Relaxed point defects in CaSiO3 (I4/mcm)

Each is one defect in a periodic cell, named by the atoms that it adds and removes. Nearby atoms may have rearranged, and its site needn't be the most stable one. Unless it was free, the lattice is the bulk crystal's, which may come from another functional.

One O vacancy (Ca16O47Si16, charge +2), loosely relaxed in r2SCAN:
79
Lattice="-10.072 0 0 0 -10.072 0 -5.036 -5.036 7.1811" pbc="T T T"
Si -5.037 -10.071 0.002
O -6.241 -8.751 0.036
Si -7.543 -7.541 0.022
Si -2.529 -7.546 0.015
O -6.365 -6.226 0.022
O -1.317 -6.242 0.009
Si -0.003 -5.036 0.002
O -3.711 -3.844 0.006
O -1.195 -3.704 0.025
Si -7.542 -2.529 0.02
Si -2.529 -2.529 0.014
O -8.932 -1.285 0.03
O -8.796 -8.936 0.093
O -1.143 -8.8 0.146
Si -5.035 -5.037 0.053
O -6.229 -3.709 0.079
O -1.283 -1.142 0.087
Ca -7.49 -10.076 1.801
O -5.015 -10.099 1.797
Ca -2.601 -10.075 1.795
Ca -5.037 -7.557 1.795
Ca -10.065 -7.478 1.8
O -7.583 -7.529 1.798
O -2.555 -7.52 1.797
O -10.042 -5.056 1.798
O -4.982 -5.084 1.798
Ca -7.554 -5.035 1.795
Ca -2.516 -5.034 1.798
Ca -10.066 -2.587 1.791
O -7.599 -2.477 1.797
Ca -5.038 -2.52 1.799
O -2.547 -2.492 1.794
O -11.207 -11.348 3.487
O -11.35 -8.93 3.453
O -8.932 -8.79 3.511
Si -5.036 -5.037 3.542
O -6.364 -3.846 3.516
O -6.234 -11.396 3.592
O -3.697 -11.262 3.636
O -8.788 -11.212 3.563
Si -5.037 -10.07 3.592
O -6.37 -8.88 3.57
O -3.834 -8.753 3.592
Si -7.544 -7.545 3.578
Si -2.527 -7.545 3.58
O -11.266 -6.371 3.597
O -6.228 -6.364 3.581
O -8.755 -6.239 3.627
O -3.709 -6.227 3.645
Si -10.074 -5.037 3.593
O -11.391 -3.831 3.556
O -8.881 -3.702 3.609
O -3.846 -3.706 3.583
Si -7.543 -2.531 3.573
Si -2.53 -2.529 3.572
Si -10.079 -10.065 3.839
O -5.082 -4.984 5.308
O -12.555 -12.617 5.387
Ca -10.072 -12.628 5.415
O -7.501 -12.627 5.387
Ca -5.035 -12.547 5.352
Ca -12.632 -10.073 5.423
Ca -7.517 -10.078 5.414
O -5.061 -10.052 5.388
O -12.554 -7.603 5.389
O -7.533 -7.572 5.386
Ca -5.032 -7.593 5.361
Ca -10.07 -7.513 5.421
Ca -12.55 -5.035 5.362
O -10.101 -5.01 5.388
Ca -7.598 -5.04 5.353
O -10.129 -10.032 5.469
Si -5.045 -5.031 6.939
O -13.917 -11.41 7.138
O -8.88 -11.4 7.131
O -8.869 -6.353 7.149
O -8.738 -13.916 7.172
O -13.787 -8.875 7.179
O -11.407 -6.227 7.172

One O vacancy (Ca16O47Si16, charge +1, atomic moments summing to 0.4 μB), loosely relaxed in r2SCAN:
79
Lattice="-10.072 0 0 0 -10.072 0 -5.036 -5.036 7.1811" pbc="T T T"
Si -5.038 -10.073 0.005
O -8.759 -8.905 0.048
O -6.23 -8.742 0.04
Si -7.547 -7.543 0.013
Si -2.529 -7.55 0.01
O -6.369 -6.215 0.011
O -1.329 -6.23 0.008
Si -5.035 -5.037 0.023
Si -0.003 -5.036 0.004
O -1.188 -3.703 0.038
Si -7.544 -2.525 0.013
Si -2.525 -2.528 0.01
O -1.17 -8.762 0.107
O -6.218 -3.703 0.068
O -1.311 -1.17 0.052
Ca -7.546 -10.076 1.801
O -5.006 -10.101 1.796
Ca -2.542 -10.075 1.795
Ca -5.038 -7.56 1.793
Ca -10.067 -7.534 1.801
O -7.577 -7.515 1.798
O -2.571 -7.506 1.798
O -10.039 -5.062 1.796
O -4.984 -5.081 1.797
Ca -7.559 -5.034 1.793
Ca -2.513 -5.033 1.799
Ca -10.067 -2.529 1.791
O -7.59 -2.488 1.798
Ca -5.038 -2.515 1.802
O -2.564 -2.501 1.797
O -11.239 -11.387 3.534
O -11.383 -8.904 3.489
O -6.37 -3.856 3.526
O -6.226 -11.403 3.59
O -3.699 -11.256 3.637
O -8.76 -11.242 3.603
Si -5.037 -10.07 3.588
O -6.369 -8.885 3.556
O -8.902 -8.762 3.552
O -3.844 -8.741 3.595
Si -7.545 -7.549 3.584
Si -2.523 -7.545 3.587
O -11.257 -6.372 3.59
O -6.218 -6.371 3.587
O -8.744 -6.228 3.632
Si -10.073 -5.036 3.589
Si -5.036 -5.037 3.57
O -11.401 -3.843 3.553
O -8.886 -3.702 3.603
O -3.856 -3.702 3.596
Si -7.548 -2.529 3.583
Si -2.529 -2.525 3.583
Si -10.08 -10.069 3.721
O -3.704 -6.219 3.654
O -12.554 -12.617 5.389
Ca -10.073 -12.613 5.399
O -7.505 -12.631 5.388
Ca -5.037 -12.565 5.37
Ca -12.616 -10.071 5.405
Ca -7.534 -10.078 5.398
O -10.126 -10.032 5.413
O -5.068 -10.046 5.386
O -12.547 -7.598 5.39
O -7.524 -7.578 5.388
Ca -5.032 -7.574 5.378
Ca -10.069 -7.53 5.401
Ca -12.567 -5.035 5.377
O -10.105 -5.009 5.387
Ca -7.579 -5.041 5.372
O -5.084 -4.991 5.361
O -13.924 -11.409 7.137
O -8.889 -11.405 7.121
O -8.88 -6.364 7.144
Si -5.041 -5.03 7.054
O -8.738 -13.925 7.176
O -13.779 -8.883 7.177
O -8.74 -8.89 7.176
O -13.937 -6.348 7.171
O -11.406 -6.222 7.18

One Ca vacancy (Ca15O48Si16, charge -2), loosely relaxed in r2SCAN:
79
Lattice="-10.072 0 0 0 -10.072 0 -5.036 -5.036 7.1811" pbc="T T T"
Si -10.074 -10.021 0.035
O -1.202 -8.758 0.031
Si -7.6 -7.556 0.036
Si -2.467 -7.558 0.038
O -6.369 -6.212 0.014
Si -10.072 -5.084 0.031
O -6.385 -1.17 0.021
O -1.352 -1.172 0.004
O -6.207 -8.733 0.065
O -6.206 -3.69 0.066
O -1.176 -3.69 0.061
O -10.023 -10.163 1.795
O -4.964 -10.121 1.793
Ca -7.587 -10.044 1.792
Ca -2.485 -10.038 1.795
Ca -5.037 -7.558 1.794
O -7.552 -7.518 1.793
O -2.618 -7.518 1.797
Ca -7.585 -5.067 1.789
O -4.971 -5.078 1.791
Ca -2.488 -5.069 1.79
O -10.022 -5.023 1.789
Ca -10.075 -2.524 1.794
O -7.612 -2.473 1.795
Ca -5.035 -2.52 1.793
O -2.579 -2.466 1.796
O -6.372 -8.901 3.517
Si -10.074 -5.086 3.547
O -11.421 -3.858 3.521
O -6.385 -3.868 3.505
Si -12.584 -12.586 3.598
O -11.241 -11.418 3.585
O -6.197 -11.426 3.577
Si -5.029 -10.066 3.594
Si -10.071 -10.028 3.551
O -11.43 -8.915 3.566
O -8.866 -8.763 3.628
O -3.859 -8.722 3.607
Si -12.543 -7.553 3.553
Si -7.604 -7.556 3.55
O -6.214 -6.381 3.577
O -11.278 -6.35 3.607
Si -5.037 -5.04 3.589
O -8.898 -3.698 3.6
O -3.872 -3.678 3.602
Si -7.557 -2.521 3.592
O -8.726 -11.254 3.655
O -3.684 -11.24 3.662
O -8.719 -6.201 3.672
O -3.697 -6.206 3.656
Ca -10.072 -7.556 5.337
O -12.529 -12.634 5.389
Ca -10.068 -12.592 5.385
O -7.491 -12.64 5.38
Ca -5.033 -12.587 5.43
Ca -12.587 -10.07 5.396
Ca -7.555 -10.071 5.376
O -10.12 -10.032 5.389
O -5.094 -10.027 5.382
O -12.531 -7.586 5.392
O -7.502 -7.598 5.383
Ca -5.037 -7.552 5.384
Ca -12.587 -5.039 5.378
O -10.13 -5.002 5.381
Ca -7.552 -5.036 5.386
O -5.098 -4.989 5.377
O -13.745 -13.951 7.14
O -13.896 -11.38 7.086
O -8.889 -11.422 7.112
O -13.937 -6.373 7.113
O -8.909 -6.395 7.106
O -8.725 -13.945 7.162
O -6.395 -11.229 7.158
Si -10.065 -10.081 7.175
O -13.765 -8.89 7.17
O -8.722 -8.905 7.175
Si -12.597 -7.55 7.178
Si -7.55 -7.556 7.176
Si -10.071 -5.035 7.174

One Si vacancy (Ca16O48Si15, charge -4), loosely relaxed in r2SCAN:
79
Lattice="-10.072 0 0 0 -10.072 0 -5.036 -5.036 7.1811" pbc="T T T"
O -8.649 -8.745 0.001
O -1.328 -8.644 0.041
O -6.41 -6.162 0.017
O -8.672 -3.912 0.008
Si -7.52 -2.53 0.011
Si -2.528 -2.549 0.002
O -6.164 -8.683 0.122
O -6.161 -3.665 0.114
O -6.338 -1.152 0.064
O -1.151 -3.73 0.157
Ca -7.766 -10.067 1.649
Ca -2.325 -10.074 1.635
Ca -10.075 -7.745 1.645
Ca -10.062 -2.307 1.656
O -4.872 -10.118 1.802
Ca -5.036 -7.595 1.829
O -2.66 -7.488 1.8
O -7.654 -7.412 1.82
O -9.97 -5.173 1.794
O -4.939 -5.11 1.785
Ca -7.599 -5.03 1.83
Ca -2.479 -5.041 1.814
O -7.582 -2.464 1.836
Ca -5.037 -2.46 1.833
O -2.636 -2.473 1.816
O -10.04 -10.09 1.961
O -6.447 -8.967 3.401
O -11.506 -8.934 3.528
O -11.174 -6.456 3.516
O -6.166 -6.449 3.542
O -11.445 -3.909 3.481
O -6.414 -3.888 3.461
Si -12.589 -12.589 3.591
O -11.224 -11.472 3.608
O -6.153 -11.451 3.625
Si -10.085 -10.065 3.612
Si -5.031 -10.059 3.595
O -8.939 -8.657 3.639
Si -12.589 -7.554 3.591
Si -7.553 -7.552 3.591
Si -10.075 -5.048 3.583
Si -5.019 -5.04 3.564
O -8.953 -3.656 3.554
O -3.881 -3.633 3.572
Si -7.553 -2.518 3.591
O -8.692 -11.22 3.72
O -3.662 -11.197 3.698
O -3.933 -8.65 3.663
O -3.6 -6.173 3.652
O -8.659 -6.139 3.779
O -5.067 -5.017 5.216
Ca -10.067 -12.648 5.347
O -7.522 -12.642 5.346
Ca -10.07 -7.51 5.35
O -12.469 -12.633 5.365
Ca -12.629 -10.065 5.365
Ca -7.507 -10.076 5.35
O -10.167 -9.997 5.391
O -5.137 -9.934 5.384
O -7.451 -7.694 5.361
O -12.445 -7.618 5.383
O -10.235 -4.989 5.375
Ca -5.043 -12.799 5.523
Ca -5.03 -7.363 5.535
Ca -12.781 -5.032 5.545
Ca -7.343 -5.038 5.53
O -13.955 -11.377 7.022
O -8.767 -13.954 7.116
O -8.946 -11.441 7.065
O -13.778 -6.462 7.137
O -8.942 -6.424 7.058
Si -12.579 -12.559 7.179
Si -7.587 -12.575 7.171
O -6.432 -11.194 7.173
Si -10.072 -10.071 7.179
Si -5.034 -10.071 7.179
O -8.697 -8.945 7.161
O -6.458 -6.362 7.178
Si -10.07 -5.035 7.179

One Si vacancy (Ca16O48Si15, charge -3, atomic moments summing to 0.9 μB), loosely relaxed in r2SCAN:
79
Lattice="-10.072 0 0 0 -10.072 0 -5.036 -5.036 7.1811" pbc="T T T"
O -1.339 -8.648 0.036
O -6.397 -6.179 0.016
O -8.694 -3.889 0.017
Si -2.529 -2.56 0.002
Si -7.509 -2.538 0.014
O -1.422 -1.332 0.006
O -6.191 -8.709 0.114
O -6.174 -3.677 0.105
O -1.168 -3.742 0.145
O -6.319 -1.175 0.06
Ca -7.757 -10.065 1.668
Ca -2.352 -10.091 1.663
Ca -10.085 -7.736 1.657
Ca -10.07 -2.33 1.696
O -4.894 -10.114 1.798
Ca -5.045 -7.599 1.832
O -2.645 -7.506 1.796
O -7.647 -7.422 1.817
O -9.981 -5.159 1.792
O -4.95 -5.1 1.785
Ca -7.594 -5.032 1.843
Ca -2.475 -5.046 1.816
O -7.568 -2.478 1.835
Ca -5.029 -2.463 1.838
O -2.62 -2.482 1.815
O -10.044 -10.098 1.967
O -6.436 -8.95 3.419
O -11.491 -8.925 3.547
O -11.189 -6.442 3.524
O -6.174 -6.437 3.544
O -11.433 -3.899 3.49
O -6.401 -3.876 3.481
Si -12.589 -12.588 3.591
O -11.242 -11.457 3.615
O -6.169 -11.438 3.618
Si -10.086 -10.064 3.621
Si -5.037 -10.054 3.594
O -8.931 -8.668 3.636
Si -12.589 -7.554 3.591
Si -7.553 -7.552 3.591
O -3.613 -6.182 3.633
Si -10.072 -5.051 3.585
Si -5.018 -5.043 3.555
O -8.939 -3.668 3.559
O -3.864 -3.649 3.565
Si -7.553 -2.519 3.591
O -8.703 -11.231 3.698
O -3.675 -11.206 3.687
O -3.917 -8.666 3.654
O -8.673 -6.156 3.758
O -5.062 -5.008 5.21
Ca -10.077 -12.646 5.341
O -7.538 -12.628 5.348
Ca -7.51 -10.074 5.337
Ca -10.061 -7.505 5.35
O -12.486 -12.624 5.367
Ca -12.633 -10.06 5.364
O -10.156 -10.007 5.391
O -5.125 -9.948 5.386
O -7.459 -7.684 5.365
O -12.46 -7.6 5.386
O -10.213 -4.993 5.38
Ca -5.036 -12.775 5.484
Ca -5.021 -7.373 5.521
Ca -12.753 -5.015 5.516
Ca -7.352 -5.041 5.511
O -13.937 -11.366 7.036
O -8.785 -13.93 7.121
O -8.933 -11.429 7.074
O -13.768 -6.458 7.143
O -8.913 -6.398 7.068
O -13.685 -13.776 7.174
Si -7.596 -12.567 7.168
Si -12.577 -12.549 7.179
O -6.41 -11.216 7.164
Si -10.072 -10.071 7.179
Si -5.034 -10.071 7.179
O -8.71 -8.929 7.163
Si -10.07 -5.035 7.179

One interstitial O atom (Ca16O49Si16, charge -2), loosely relaxed in r2SCAN:
81
Lattice="-10.072 0 0 0 -10.072 0 -5.036 -5.036 7.1811" pbc="T T T"
Si -10.054 -10.07 0.01
O -8.732 -8.901 0.02
O -3.704 -8.909 0.029
O -1.158 -8.705 0.007
Si -7.561 -7.576 0.008
Si -2.51 -7.562 0.003
O -6.448 -6.329 0.007
O -3.812 -6.316 0.015
Si -0.009 -5.06 0.008
Si -4.777 -4.818 0.031
O -8.746 -3.859 0.049
O -6.173 -3.703 0.024
Si -2.771 -2.813 0.032
Si -7.532 -2.534 0.019
O -8.829 -1.331 0.006
O -1.223 -1.112 0.009
Si -5.033 -0.036 0.013
O -6.23 -8.802 0.062
O -1.264 -3.765 0.075
O -3.733 -3.846 1.057
Ca -10.129 -2.476 1.747
O -5.004 -10.15 1.805
O -10.023 -10.055 1.838
Ca -7.569 -10.073 1.801
Ca -2.464 -10.103 1.76
Ca -10.048 -7.6 1.825
O -7.619 -7.567 1.839
O -2.513 -7.566 1.792
Ca -5.088 -7.526 1.757
O -5.25 -5.245 1.842
O -10.043 -5.115 1.798
Ca -7.523 -5.101 1.769
O -7.527 -2.505 1.808
O -2.378 -2.287 1.833
Ca -2.361 -5.217 1.901
Ca -5.122 -2.452 1.901
O -6.386 -8.953 3.531
Si -2.501 -2.522 3.548
O -11.206 -11.474 3.596
O -8.689 -11.252 3.595
Si -5 -10.055 3.599
O -11.456 -8.924 3.576
O -8.917 -8.723 3.628
O -3.897 -8.698 3.566
Si -2.544 -7.6 3.603
O -11.236 -6.411 3.593
O -6.171 -6.435 3.616
O -8.717 -6.185 3.644
O -3.653 -6.214 3.612
Si -5.045 -5.068 3.553
Si -10.041 -5.022 3.603
O -11.425 -3.914 3.556
O -6.423 -3.889 3.615
O -8.941 -3.668 3.559
O -3.889 -3.676 3.573
Si -7.586 -2.565 3.603
O -6.19 -11.445 3.667
O -3.678 -11.218 3.674
Si -10.081 -10.104 3.653
Si -7.537 -7.565 3.654
Ca -7.416 -10.21 5.271
Ca -10.156 -7.494 5.317
O -12.589 -12.686 5.367
O -7.59 -12.639 5.403
Ca -5.006 -12.637 5.378
O -10.283 -10.263 5.358
O -5.039 -9.998 5.404
O -12.592 -7.608 5.401
O -7.338 -7.423 5.365
Ca -12.6 -5.039 5.38
O -10.087 -5.01 5.396
O -4.985 -5.008 5.365
Ca -10.117 -12.555 5.458
Ca -12.551 -10.131 5.46
Ca -5.065 -7.512 5.465
Ca -7.493 -5.114 5.46
O -8.785 -8.875 6.186
O -13.966 -11.441 7.134
O -6.357 -11.283 7.146
O -8.901 -6.44 7.142
O -11.4 -6.236 7.163

One interstitial O atom (Ca16O49Si16, charge -1, atomic moments summing to 0.9 μB), loosely relaxed in r2SCAN:
81
Lattice="-10.072 0 0 0 -10.072 0 -5.036 -5.036 7.1811" pbc="T T T"
Si -10.052 -10.068 0.004
O -8.708 -8.935 0.024
Si -7.576 -7.588 0.02
O -1.38 -6.188 0.012
Si -10.08 -5.037 0.031
Si -7.552 -2.555 0.016
O -6.371 -1.199 0.006
Si -5.019 -0.018 0.007
O -6.209 -8.755 0.065
O -1.139 -8.701 0.065
O -6.458 -6.271 0.095
O -8.708 -3.904 0.052
O -6.261 -3.737 0.092
O -1.081 -3.647 0.063
Si -2.422 -2.437 0.109
O -3.405 -3.542 0.844
O -10.024 -10.129 1.814
Ca -7.558 -10.085 1.824
O -4.995 -10.108 1.806
Ca -2.512 -9.999 1.784
Ca -10.067 -7.601 1.838
O -7.641 -7.58 1.849
Ca -5.063 -7.566 1.81
O -2.568 -7.544 1.801
O -5.033 -5.158 1.78
O -10.028 -5.125 1.819
Ca -7.546 -5.075 1.827
Ca -10.019 -2.524 1.827
O -7.592 -2.465 1.817
Ca -5.079 -2.503 1.797
Ca -2.484 -5.174 1.867
O -2.243 -2.131 1.863
O -11.446 -8.93 3.54
O -6.377 -8.912 3.55
Si -5.016 -5.033 3.549
O -11.414 -3.908 3.533
O -6.36 -3.859 3.518
O -3.826 -3.668 3.507
O -11.168 -11.515 3.614
O -6.184 -11.425 3.602
Si -10.114 -10.14 3.648
Si -5.018 -10.08 3.593
O -3.88 -8.727 3.598
Si -12.599 -7.592 3.612
O -11.255 -6.421 3.604
O -6.22 -6.38 3.609
Si -10.074 -5.06 3.6
O -8.878 -3.725 3.6
Si -12.541 -2.493 3.553
Si -7.544 -2.529 3.604
O -8.701 -11.266 3.675
O -3.675 -11.23 3.654
O -8.936 -8.776 3.69
Si -7.567 -7.586 3.659
O -8.747 -6.246 3.676
O -3.69 -6.227 3.661
O -10.462 -10.336 5.34
Ca -7.44 -10.118 5.34
O -12.564 -12.66 5.394
Ca -10.083 -12.653 5.379
O -7.479 -12.662 5.384
Ca -5.006 -12.603 5.365
Ca -12.675 -10.101 5.416
O -5.057 -10.041 5.401
O -12.564 -7.623 5.397
O -7.455 -7.571 5.426
Ca -10.098 -7.529 5.407
Ca -5.041 -7.546 5.392
Ca -7.533 -5.058 5.372
Ca -12.595 -5.041 5.389
O -10.132 -5.019 5.385
O -5.016 -4.945 5.357
O -9.046 -9.192 6.394
O -13.977 -11.465 7.15
O -8.953 -11.526 7.131
Si -10.164 -10.184 7.098
O -13.921 -6.4 7.131
O -8.875 -6.349 7.123
O -6.334 -6.143 7.09
O -8.705 -13.97 7.157
Si -7.565 -12.6 7.169

One interstitial Ca atom (Ca17O48Si16, charge +2), loosely relaxed in r2SCAN:
81
Lattice="-10.072 0 0 0 -10.072 0 -5.036 -5.036 7.1811" pbc="T T T"
Si -5.017 -10.072 0.005
Si -0.015 -10.072 0.01
Si -7.55 -7.538 0.006
Si -7.551 -2.535 0.01
O -3.758 -8.819 0.113
O -1.27 -8.808 0.084
O -8.815 -6.284 0.128
O -6.298 -6.276 0.097
O -8.812 -3.799 0.12
O -6.288 -3.791 0.084
O -3.762 -1.263 0.128
O -1.28 -1.259 0.103
Ca -2.509 -5.033 0.689
O -9.987 -10.056 1.771
Ca -7.563 -10.077 1.773
O -5.169 -10.062 1.774
Ca -2.508 -10.067 1.773
O -7.526 -7.675 1.774
Ca -10.097 -7.529 1.773
Ca -5.008 -7.528 1.772
O -2.5 -7.244 1.756
O -10.395 -5.032 1.786
Ca -7.542 -5.032 1.773
O -4.731 -5.027 1.761
O -2.505 -2.837 1.789
Ca -10.099 -2.546 1.773
Ca -5.01 -2.544 1.772
O -7.52 -2.421 1.771
Ca -2.508 -5.032 2.86
O -11.341 -11.33 3.444
O -3.76 -11.332 3.419
O -3.757 -8.809 3.424
O -8.812 -6.28 3.417
O -6.289 -6.276 3.441
O -8.809 -3.788 3.428
Si -10.086 -10.07 3.537
Si -5.016 -10.07 3.537
O -11.35 -8.813 3.464
Si -7.549 -7.536 3.537
O -6.294 -3.797 3.464
Si -7.549 -2.533 3.538
Si -12.589 -12.511 3.635
O -8.818 -11.339 3.607
O -8.823 -8.8 3.629
Si -12.591 -7.629 3.644
Si -9.988 -5.035 3.638
Si -5.107 -5.038 3.641
O -6.278 -11.345 3.65
O -6.279 -8.8 3.661
O -11.286 -6.354 3.843
O -3.827 -6.348 3.811
O -3.835 -3.733 3.83
O -11.28 -3.731 3.856
Ca -7.565 -10.078 5.131
O -7.574 -12.765 5.323
O -10.233 -10.082 5.32
O -4.819 -10.073 5.318
O -7.565 -7.352 5.315
Ca -10.067 -12.588 5.358
Ca -5.035 -12.589 5.368
O -12.611 -12.392 5.401
Ca -12.569 -10.067 5.365
O -12.615 -7.734 5.413
Ca -10.066 -7.558 5.367
Ca -5.029 -7.548 5.362
O -5.2 -5.051 5.413
O -9.858 -5.049 5.4
Ca -7.537 -5.024 5.364
Ca -12.603 -5.043 5.598
O -8.866 -11.384 6.91
O -6.239 -11.367 6.882
O -8.85 -8.758 6.895
O -6.24 -8.758 6.882
O -13.853 -13.839 7.098
O -11.31 -13.831 7.061
Si -7.555 -12.665 7.093
Si -15.025 -10.075 7.08
Si -10.142 -10.073 7.093
Si -7.556 -7.475 7.08
O -13.86 -6.309 7.12
O -11.316 -6.302 7.078

One interstitial Ca atom (Ca17O48Si16, charge +1, atomic moments summing to 0.8 μB), loosely relaxed in r2SCAN:
81
Lattice="-10.072 0 0 0 -10.072 0 -5.036 -5.036 7.1811" pbc="T T T"
Si -5.019 -10.073 0.004
Si -0.011 -10.073 0.006
Si -7.551 -7.54 0.006
Si -7.551 -2.531 0.007
O -3.758 -8.824 0.115
O -1.272 -8.818 0.085
O -8.806 -6.279 0.132
O -6.304 -6.277 0.1
O -8.809 -3.794 0.122
O -6.298 -3.793 0.085
O -3.758 -1.255 0.132
O -1.276 -1.257 0.105
Ca -2.506 -5.033 0.684
O -9.978 -10.055 1.77
Ca -7.564 -10.078 1.774
O -5.178 -10.061 1.775
Ca -2.505 -10.066 1.772
O -7.525 -7.684 1.776
Ca -10.108 -7.521 1.77
Ca -5.001 -7.522 1.771
O -2.502 -7.262 1.762
O -10.375 -5.032 1.78
Ca -7.54 -5.03 1.772
O -4.748 -5.029 1.764
O -2.506 -2.817 1.783
Ca -10.109 -2.556 1.779
Ca -5.002 -2.554 1.77
O -7.519 -2.412 1.77
Ca -2.503 -5.028 2.864
O -11.346 -11.32 3.442
O -3.762 -11.326 3.416
O -3.757 -8.817 3.423
O -8.808 -6.281 3.415
O -6.296 -6.276 3.439
O -8.801 -3.794 3.426
Si -10.082 -10.069 3.538
Si -5.02 -10.07 3.541
O -11.349 -8.819 3.462
Si -7.549 -7.539 3.541
O -6.299 -3.798 3.463
Si -7.549 -2.532 3.539
Si -12.59 -12.512 3.633
O -8.822 -11.343 3.609
O -8.823 -8.799 3.634
Si -12.592 -7.627 3.638
Si -9.992 -5.036 3.635
Si -5.103 -5.039 3.635
O -6.279 -11.346 3.654
O -6.278 -8.799 3.67
O -11.268 -6.372 3.842
O -3.845 -6.366 3.805
O -3.851 -3.713 3.828
O -11.262 -3.71 3.853
Ca -7.567 -10.083 5.169
O -7.576 -12.771 5.322
O -10.239 -10.084 5.318
O -4.81 -10.076 5.319
O -7.569 -7.342 5.317
Ca -10.068 -12.587 5.359
Ca -5.036 -12.591 5.367
O -12.612 -12.384 5.403
Ca -12.567 -10.065 5.366
O -12.617 -7.74 5.413
Ca -10.067 -7.56 5.366
Ca -5.028 -7.547 5.363
O -5.207 -5.053 5.412
O -9.85 -5.049 5.401
Ca -7.535 -5.023 5.365
Ca -12.593 -5.035 5.558
O -8.883 -11.401 6.914
O -6.222 -11.39 6.885
O -8.873 -8.742 6.9
O -6.225 -8.742 6.878
O -13.855 -13.836 7.093
O -11.309 -13.83 7.059
Si -7.554 -12.663 7.096
Si -15.029 -10.073 7.086
Si -10.142 -10.072 7.096
Si -7.555 -7.48 7.087
O -13.857 -6.306 7.115
O -11.313 -6.305 7.073

One interstitial Si atom (Ca16O48Si17, charge +3, atomic moments summing to 0.7 μB), loosely relaxed in r2SCAN:
81
Lattice="-10.072 0 0 0 -10.072 0 -5.036 -5.036 7.1811" pbc="T T T"
O -6.217 -8.728 0.016
Si -7.619 -7.554 0.022
Si -10.083 -4.953 0.02
O -1.068 -3.578 0.019
Si -2.444 -2.523 0.025
O -3.855 -1.465 0.002
Si -5.045 -0.057 0.024
Si -10.076 -10.087 0.061
O -3.688 -8.98 0.071
O -6.482 -6.193 0.062
O -8.7 -3.891 0.119
Si -7.569 -2.522 0.064
O -1.378 -1.14 0.108
O -1.143 -8.702 0.183
O -6.184 -3.664 0.187
Si -2.95 -5.472 0.463
O -2.666 -7.103 1.452
O -4.616 -5.161 1.503
O -5.034 -10.162 1.786
O -9.96 -10.128 1.818
Ca -7.55 -10.059 1.771
Ca -2.546 -10.139 1.841
Ca -5.044 -7.552 1.765
O -7.649 -7.538 1.783
Ca -7.616 -5.051 1.839
Ca -10.073 -2.511 1.843
O -7.61 -2.392 1.818
Ca -10.099 -7.512 1.866
O -10.21 -5.088 1.854
O -2.57 -2.639 1.859
Ca -5.002 -2.543 1.866
Ca -2.446 -4.958 2.628
O -11.431 -8.793 3.37
O -6.325 -8.832 3.444
O -3.794 -8.709 3.447
O -6.29 -3.858 3.393
O -11.332 -11.326 3.545
Si -5.025 -10.05 3.55
Si -7.542 -7.533 3.546
O -6.202 -6.304 3.452
O -8.817 -3.766 3.534
O -6.258 -11.387 3.648
O -3.753 -11.274 3.61
Si -10.111 -10.053 3.574
O -8.881 -8.76 3.635
O -8.762 -6.258 3.605
Si -7.549 -2.54 3.572
Si -12.597 -12.509 3.654
O -8.812 -11.318 3.745
Si -9.998 -5.035 3.652
Si -12.592 -7.595 3.807
O -11.294 -6.383 3.767
O -3.747 -6.266 3.839
Si -5.078 -5.03 3.783
O -11.28 -3.721 3.788
O -3.868 -3.731 3.765
Ca -7.483 -9.979 5.051
Ca -10.123 -12.643 5.312
O -10.366 -9.922 5.343
O -4.998 -9.918 5.323
O -7.418 -7.511 5.321
O -7.451 -12.861 5.359
O -12.603 -12.51 5.425
Ca -5.045 -12.546 5.409
Ca -12.723 -10.112 5.388
Ca -10.031 -7.552 5.418
Ca -5.046 -7.551 5.381
Ca -7.594 -5.162 5.378
O -9.991 -5.037 5.424
O -12.558 -7.753 5.477
Ca -12.558 -4.993 5.545
O -5.23 -4.997 5.467
O -8.979 -11.409 6.71
O -6.522 -11.049 6.888
O -8.537 -9.021 6.914
Si -7.543 -12.85 7.049
Si -10.319 -10.071 7.046
O -13.937 -6.38 7.091
O -11.416 -6.228 7.144
O -13.788 -13.93 7.151
O -14.073 -11.406 7.177

O in place of one Ca atom (Ca15O49Si16, charge -2), loosely relaxed in r2SCAN:
80
Lattice="-10.072 0 0 0 -10.072 0 -5.036 -5.036 7.1811" pbc="T T T"
Si -10.012 -10.085 0.049
Si -7.616 -7.567 0.036
Si -2.531 -7.493 0.05
Si -10.085 -5.099 0.035
O -3.675 -3.894 0.047
Si -7.568 -2.528 0
Si -2.524 -2.509 0.004
O -6.411 -1.157 0.043
Si -5.027 -0.006 0.002
O -6.144 -8.713 0.068
O -6.205 -3.686 0.112
O -1.159 -3.626 0.068
O -1.041 -8.595 0.29
O -10.385 -7.868 1.384
O -9.985 -10.313 1.807
Ca -7.576 -10.056 1.823
O -4.95 -10.119 1.803
Ca -2.48 -10.033 1.814
Ca -5.087 -7.559 1.826
O -7.529 -7.512 1.782
O -2.754 -7.463 1.808
Ca -7.596 -5.077 1.775
O -4.971 -5.143 1.798
Ca -2.503 -5.057 1.823
O -10.031 -5.013 1.78
Ca -10.075 -2.571 1.827
Ca -5.036 -2.519 1.796
O -7.657 -2.448 1.8
O -2.563 -2.428 1.804
O -6.38 -3.861 3.448
O -6.375 -8.895 3.515
Si -7.632 -7.573 3.533
Si -10.091 -5.113 3.531
O -11.414 -3.858 3.516
Si -12.588 -12.586 3.607
O -11.247 -11.425 3.632
O -6.209 -11.423 3.572
Si -5.031 -10.069 3.605
Si -10.084 -10.034 3.551
O -11.468 -8.95 3.58
O -8.857 -8.806 3.614
O -3.872 -8.727 3.631
Si -12.553 -7.565 3.553
O -6.254 -6.369 3.618
O -11.324 -6.339 3.616
Si -5.055 -5.038 3.601
O -8.886 -3.734 3.618
O -3.869 -3.69 3.569
Si -7.556 -2.536 3.604
O -3.698 -11.251 3.684
O -8.758 -6.239 3.65
O -8.727 -11.296 3.75
O -3.743 -6.208 3.751
Ca -10.085 -7.567 5.33
Ca -7.591 -5.073 5.333
O -12.541 -12.681 5.39
O -7.406 -12.724 5.418
Ca -10.098 -12.62 5.368
Ca -5.019 -12.573 5.419
Ca -12.592 -10.074 5.394
O -10.129 -9.981 5.398
Ca -7.577 -10.04 5.374
O -5.125 -10.022 5.386
O -12.501 -7.612 5.401
O -7.541 -7.609 5.388
Ca -5.067 -7.581 5.369
Ca -12.561 -5.057 5.374
O -10.127 -5.022 5.385
O -5.169 -4.888 5.416
O -8.944 -11.456 7.044
O -13.89 -11.373 7.022
O -13.975 -6.428 7.046
O -13.667 -14.038 7.136
O -6.485 -11.148 7.131
O -8.943 -6.425 7.114
O -8.633 -13.992 7.158
O -11.429 -11.239 7.17
Si -10.08 -10.085 7.178
O -13.758 -8.913 7.172
O -6.437 -6.114 7.158
